Crystal record: AgIn2Ga3S4Se4 (P2)

AgIn2Ga3S4Se4 was built from AgIn5S4Se4 (P-42m; itself a constructed crystal) by replacing 60% of the In by Ga in an ordered pattern.

Method
Structure relaxed by HSE06 in our DFT code. Relaxed separately: r2SCAN (our DFT code) and the machine-learned potential PET-OMat-S.

Computing times, on virtual CPUs of a shared AMD EPYC server
Method | k-points | One run
HSE06 (our DFT code) | 3×3×2 | 1.8 min on 2 CPUs
r2SCAN (our DFT code) | 4×4×2 | 96 s on 1 CPU
OFR2 (VASP) | 4×4×2 | not given
r2SCAN+D3(BJ)-ATM (our DFT code) | 4×4×2 | 67 s on 1 CPU
DD-PBE0 (our DFT code) | 3×3×1 | 94 s on 1 CPU
PET-OMat-S | n/a | under 1 s on 1 CPU
One run is the wall time to compute the 14-atom cell from scratch, at fixed geometry with those k-points, plus any analysis of its bands, orbitals and charges, which differs between methods. One run of DD-PBE0 (our DFT code) leaves out the run for its permittivity. Semilocal runs correct the energies, forces and stresses of HSE06 (our DFT code) for a coarse k-mesh, and a single run's time leaves them out.

The formation energy's elemental references include the S8 molecule. The HSE06 k-mesh is coarse, which can put its gap about 0.05 eV off.

Structure
The crystal is monoclinic (P2). Its primitive cell in POSCAR format:
AgIn2Ga3S4Se4
1.0
5.4589 -0.0122 0
-0.0122 5.4966 0
0 0 11.8178
S Se Ag In Ga
4 4 1 2 3
Direct
0.2347 0.2332 0.621
0.2215 0.7538 0.388
0.7653 0.7668 0.621
0.7785 0.2462 0.388
0.2531 0.2863 0.1353
0.2683 0.7325 0.8563
0.7469 0.7137 0.1353
0.7317 0.2675 0.8563
0 0 0.9962
0.5 0.5 0.5039
0.5 0 0.2575
0 0.5 0.2637
0.5 0 0.7388
0 0.5 0.7389

Properties
Property | Method and value
Band gap (eV) | HSE06 gives 1.21, r2SCAN gives 0.67
Formation energy (eV/atom) | HSE06 gives −0.659, r2SCAN gives −0.684, PET-OMat-S gives −0.541
Volume per atom (Å³) | HSE06 gives 25.33, r2SCAN gives 25.00, PET-OMat-S gives 25.87
Bulk modulus (GPa) | PET-OMat-S gives 32

In HSE06 the gap is indirect. Local-orbital BLYP in the program SIESTA disagrees on the band gap, giving 0.11 eV. PBEsol in our DFT code disagrees on the band gap, giving 0.23 eV.

Stability
At 0 K, HSE06 finds no imaginary vibration at the zone centre. Its HSE06 energy of mixing from AgIn5S4Se4 and AgGa5S4Se4 in the P-42m structure is +10 meV/atom.